Relaxed structures from a DFT study of the aqueous cleavage of the Sb-O bond of Sb(OH)2-OSb(OH)2 (a cluster model of the native oxide of a III-V compound of Sb) by H2O2 (keeping its O-O bond); 3 further explicit waters

They can include metastable forms and fragments. Learned potentials proposed many of the starting structures.

The reactants' complex (12 H, 10 O and 2 Sb atoms, singlet), relaxed in B3LYP-D4 in a continuum of water:
24
pbc="F F F"
O 0.286 -1.352 -1.993
Sb 1.732 -0.615 -0.79
O 1.3 -1.97 0.631
O 0.611 0.883 -0.046
Sb -1.331 1.325 -0.076
O -1.14 2.004 -1.989
O -1.938 -0.528 -0.622
O -1.443 -2.006 1.513
O -1.479 -0.953 2.502
O 1.144 -0.721 3.115
O -0.169 0.474 -3.994
O 1.77 1.839 2.228
H 0.2 -0.788 -2.804
H 0.338 -2.07 0.812
H -1.87 2.597 -2.233
H -1.252 -0.928 -1.218
H -1.719 -1.508 0.685
H 1.415 -1.192 2.294
H 1.381 0.218 2.933
H -0.523 1.092 -3.302
H 0.632 0.903 -4.331
H -0.515 -0.844 2.746
H 1.217 2.557 2.573
H 1.352 1.584 1.366

The products' complex (12 H, 10 O and 2 Sb atoms, singlet), relaxed in B3LYP-D4 in a continuum of water:
24
pbc="F F F"
O -1.058 0.121 -0.827
Sb -0.942 -1.862 -1.045
O 0.105 -1.995 0.692
O 0.801 -1.753 -2.083
Sb 2.846 1.054 0.553
O 1.385 1.567 1.849
O 2.62 -0.898 0.807
O 1.399 1.214 -0.927
O 1.957 0.651 -2.142
O -0.359 -0.305 2.856
O -2.524 0.823 1.446
O -2.636 1.453 -2.643
H -0.163 0.558 -0.788
H 0.205 -2.918 0.983
H 1.595 2.387 2.327
H 1.688 -1.232 0.743
H 0.716 -2.149 -2.967
H 1.555 -0.267 -2.151
H -0.252 -0.972 2.142
H 0.281 0.397 2.593
H -2.083 0.632 0.589
H -1.87 0.47 2.09
H -3.191 2.045 -2.115
H -2.075 0.981 -1.982

An intermediate (12 H, 10 O and 2 Sb atoms, singlet), relaxed in B3LYP-D4 in a continuum of water:
24
pbc="F F F"
O -1.149 2.902 -0.316
Sb -2.471 1.452 0.198
O -1.895 0.318 -1.333
O -1.074 0.687 1.473
Sb 1.223 0.057 1.038
O 1.317 1.767 -0.031
O 0.285 -1.027 -0.417
O 3.037 -0.547 0.096
O 2.895 -0.998 -1.278
O 2.661 1.485 -2.325
O -2.059 -1.446 2.792
O -1.299 -2.955 0.654
H -1.328 3.734 0.154
H -1.065 -0.175 -1.101
H 0.447 2.236 -0.095
H 0.99 -1.304 -1.041
H -1.452 -0.048 2.035
H 2.044 1.507 -3.072
H 2.107 1.679 -1.519
H -1.813 -2.079 2.068
H -1.531 -1.717 3.558
H 2.883 -0.139 -1.784
H -2.034 -3.104 0.04
H -0.719 -2.286 0.207

A reactant or product on its own (3 H, 4 O and 1 Sb atoms, singlet), relaxed in B3LYP-D4 in a continuum of water:
8
pbc="F F F"
O 0.354 0.001 2.259
O 0.557 -0.747 1.03
Sb -0.972 -0.245 -0.272
O 0.003 1.411 -0.85
O 0.036 -1.255 -1.678
H 0.931 0.776 2.131
H -0.567 2.196 -0.788
H -0.342 -2.138 -1.83
